Relaxed structures: C2/c BiVO4(010) on Fd-3m C(100)

1 cell of BiVO4(010) on 4 of C(100), with [101] along [011]; the film is strained by −1.5% and −1.7% in the plane and +2.1% along its normal. The learned potential PET-MAD placed the film on the substrate, for up to three pairs of terminations. DFT then relaxed up to 6 Å on each side of the interface, with the rest of the substrate held and the rest of the film rigid, and the same atoms of each slab alone.

The slab of Fd-3m C(100) alone (64 C and 8 H atoms), relaxed in r2SCAN+rVV10:
72
Lattice="5.0329 0 0 0 5.0329 0 0 0 28" pbc="T T F"
H 2.271 1.26 6.945
H 4.787 1.26 6.945
H 2.271 3.776 6.945
H 4.787 3.776 6.945
H 1.155 1.256 7.71
H 3.671 1.256 7.71
H 1.155 3.772 7.71
H 3.671 3.772 7.71
C 0.148 1.259 7.962
C 2.665 1.259 7.962
C 0.148 3.776 7.962
C 2.665 3.776 7.962
C 2.511 0.001 8.797
C 5.028 0.001 8.797
C 2.511 2.517 8.797
C 5.028 2.517 8.797
C 1.256 0 9.696
C 3.773 0 9.696
C 1.256 2.517 9.696
C 3.773 2.517 9.696
C 1.259 1.258 10.579
C 3.775 1.258 10.579
C 1.259 3.775 10.579
C 3.775 3.775 10.579
C 0 1.258 11.467
C 2.516 1.258 11.467
C 0 3.774 11.467
C 2.516 3.774 11.467
C 0 0 12.353
C 2.517 0 12.353
C 0 2.517 12.353
C 2.517 2.517 12.353
C 1.258 0 13.242
C 3.775 0 13.242
C 1.258 2.517 13.242
C 3.775 2.517 13.242
C 1.258 1.258 14.132
C 3.775 1.258 14.132
C 1.258 3.775 14.132
C 3.775 3.775 14.132
C 0 1.258 15.022
C 2.517 1.258 15.022
C 0 3.775 15.022
C 2.517 3.775 15.022
C 0 0 15.912
C 2.517 0 15.912
C 0 2.517 15.912
C 2.517 2.517 15.912
C 1.258 0 16.801
C 3.775 0 16.801
C 1.258 2.517 16.801
C 3.775 2.517 16.801
C 1.272 1.258 17.691
C 3.762 1.259 17.692
C 1.273 3.775 17.689
C 3.761 3.774 17.69
C 0 1.258 18.514
C 0.001 3.775 18.51
C 2.517 1.256 18.659
C 2.516 3.774 18.657
C 0.003 2.517 19.346
C 0.002 5.032 19.347
C 2.517 2.517 19.604
C 2.517 5.03 19.605
C 1.166 2.517 20.41
C 3.869 2.517 20.406
C 1.168 5.032 20.408
C 3.868 5.031 20.407
C 0.688 1.257 21.085
C 4.346 1.258 21.083
C 0.688 3.776 21.088
C 4.347 3.774 21.086

The strained slab of C2/c BiVO4(010) alone (8 Bi, 32 O and 8 V atoms), relaxed in r2SCAN+rVV10:
48
Lattice="5.0329 0 0 0 5.0329 0 0 0 35.84" pbc="T T F"
O 1.719 0.326 6.739
O 4.453 1.801 6.786
V 0.552 0.967 7.705
Bi 3.073 3.413 7.73
O 4.787 4.627 8.53
O 1.364 2.191 8.706
O 3.806 2.236 9.563
O 2.329 4.672 9.61
V 3.023 0.969 10.489
Bi 0.531 3.471 10.511
O 4.26 0.329 11.445
O 1.798 1.648 11.457
O 4.309 2.845 12.583
O 1.759 4.153 12.582
Bi 0.514 0.985 13.515
V 3.032 3.498 13.523
O 2.366 2.215 14.454
O 3.694 4.783 14.452
O 4.884 2.218 15.517
O 1.177 4.782 15.52
Bi 3.033 0.981 16.458
V 0.516 3.498 16.451
O 1.793 2.845 17.39
O 4.274 4.154 17.391
O 1.792 0.329 18.484
O 4.275 1.637 18.483
V 0.515 0.982 19.423
Bi 3.031 3.501 19.415
O 1.178 2.267 20.352
O 4.883 4.732 20.355
O 3.693 2.266 21.421
O 2.367 4.734 21.417
V 3.033 0.982 22.352
Bi 0.516 3.497 22.358
O 4.309 0.328 23.291
O 1.758 1.637 23.292
O 4.265 2.837 24.414
O 1.799 4.16 24.414
Bi 0.515 0.986 25.356
V 3.033 3.501 25.372
O 2.287 2.214 26.284
O 3.767 4.797 26.274
O 4.736 2.213 27.239
O 1.316 4.813 27.264
Bi 3.026 0.997 28.14
V 0.513 3.501 28.163
O 1.661 2.745 29.106
O 4.398 4.23 29.114

The interface (8 Bi, 64 C, 8 H, 32 O and 8 V atoms), relaxed in r2SCAN+rVV10:
120
Lattice="5.0329 0 0 0 5.0329 0 0 0 51.2" pbc="T T F"
H 2.271 1.26 6.516
H 4.787 1.26 6.516
H 2.271 3.776 6.516
H 4.787 3.776 6.516
H 1.155 1.256 7.281
H 3.671 1.256 7.281
H 1.155 3.772 7.281
H 3.671 3.772 7.281
C 0.148 1.259 7.533
C 2.665 1.259 7.533
C 0.148 3.776 7.533
C 2.665 3.776 7.533
C 2.511 0.001 8.368
C 5.028 0.001 8.368
C 2.511 2.517 8.368
C 5.028 2.517 8.368
C 1.256 0 9.267
C 3.773 0 9.267
C 1.256 2.517 9.267
C 3.773 2.517 9.267
C 1.259 1.258 10.151
C 3.775 1.258 10.151
C 1.259 3.775 10.151
C 3.775 3.775 10.151
C 0 1.258 11.039
C 2.516 1.258 11.039
C 0 3.774 11.039
C 2.516 3.774 11.039
C 0 0 11.924
C 2.517 0 11.924
C 0 2.517 11.924
C 2.517 2.517 11.924
C 1.258 0 12.814
C 3.775 0 12.814
C 1.258 2.517 12.814
C 3.775 2.517 12.814
C 1.258 1.258 13.704
C 3.775 1.258 13.704
C 1.258 3.775 13.704
C 3.775 3.775 13.704
C 0 1.258 14.594
C 2.517 1.258 14.594
C 0 3.775 14.594
C 2.517 3.775 14.594
C 0 0 15.483
C 2.517 0 15.483
C 0 2.517 15.483
C 2.517 2.517 15.483
C 1.258 0 16.373
C 3.775 0 16.373
C 1.258 2.517 16.373
C 3.775 2.517 16.373
C 1.268 1.257 17.26
C 3.765 1.257 17.262
C 1.268 3.776 17.263
C 3.767 3.776 17.26
C 0.001 1.255 18.103
C 0 3.778 18.106
C 2.515 1.26 18.201
C 2.518 3.777 18.202
C 5.031 0 18.969
C 5.03 2.516 18.95
C 2.513 0.003 19.13
C 2.514 2.517 19.123
C 1.165 2.526 19.936
C 3.861 2.522 19.935
C 3.854 5.022 19.949
C 1.174 5.029 19.96
C 0.802 1.271 20.763
C 4.218 1.257 20.752
C 0.856 3.77 20.786
C 4.163 3.766 20.787
O 1.211 1.326 22.104
O 3.777 1.283 22.067
Bi 2.494 3.598 22.496
V 4.97 1.115 23.567
O 4.949 4.544 23.959
O 3.789 1.903 24.482
O 1.26 1.811 24.702
O 2.578 4.459 25.47
V 1.96 0.898 26.038
Bi 4.407 3.431 26.109
O 0.59 0.439 26.954
O 3.058 1.765 27.044
O 0.699 2.898 28.132
O 3.264 4.224 28.136
Bi 4.495 1.047 29.073
V 1.979 3.563 29.067
O 2.635 2.288 30.007
O 1.326 4.84 30.006
O 0.118 2.289 31.098
O 3.843 4.839 31.099
Bi 1.983 1.045 32.031
V 4.496 3.562 32.039
O 3.213 2.897 32.97
O 0.748 4.225 32.968
O 3.215 0.381 34.033
O 0.747 1.707 34.036
V 4.496 1.047 34.967
Bi 1.978 3.563 34.974
O 3.843 2.324 35.906
O 0.119 4.805 35.907
O 1.327 2.323 37
O 2.635 4.806 36.999
V 1.98 1.046 37.939
Bi 4.499 3.561 37.931
O 0.697 0.381 38.871
O 3.265 1.708 38.868
O 0.748 2.893 39.974
O 3.214 4.225 39.979
Bi 4.497 1.05 40.924
V 1.979 3.563 40.935
O 2.722 2.281 41.85
O 1.25 4.86 41.84
O 0.274 2.276 42.806
O 3.698 4.871 42.838
Bi 1.984 1.051 43.709
V 4.504 3.561 43.736
O 3.366 2.803 44.683
O 0.628 4.294 44.678

The strained slab of C2/c BiVO4(010) alone (8 Bi, 32 O and 8 V atoms), relaxed in r2SCAN+rVV10:
48
Lattice="5.0329 0 0 0 5.0329 0 0 0 35.84" pbc="T T F"
O 3.293 0.323 6.733
O 0.561 1.801 6.777
V 4.466 0.959 7.695
Bi 1.947 3.401 7.723
O 0.233 4.616 8.513
O 3.657 2.177 8.704
O 1.216 2.223 9.558
O 2.688 4.664 9.609
V 2.001 0.962 10.488
Bi 4.492 3.462 10.507
O 0.764 0.32 11.445
O 3.228 1.645 11.455
O 0.709 2.829 12.563
O 3.274 4.155 12.567
Bi 4.505 0.978 13.504
V 1.99 3.494 13.498
O 2.645 2.22 14.437
O 1.336 4.771 14.436
O 0.128 2.22 15.529
O 3.853 4.771 15.53
Bi 1.993 0.976 16.462
V 4.506 3.493 16.469
O 3.223 2.828 17.401
O 0.758 4.156 17.399
O 3.225 0.312 18.463
O 0.757 1.639 18.467
V 4.506 0.978 19.398
Bi 1.989 3.494 19.404
O 3.853 2.255 20.337
O 0.129 4.736 20.338
O 1.337 2.254 21.431
O 2.645 4.737 21.43
V 1.99 0.977 22.37
Bi 4.509 3.493 22.362
O 0.707 0.312 23.302
O 3.275 1.64 23.299
O 0.758 2.824 24.405
O 3.224 4.156 24.409
Bi 4.507 0.982 25.355
V 1.989 3.494 25.366
O 2.732 2.212 26.28
O 1.261 4.791 26.271
O 0.284 2.207 27.236
O 3.708 4.802 27.269
Bi 1.994 0.982 28.14
V 4.514 3.492 28.166
O 3.376 2.734 29.114
O 0.638 4.226 29.109
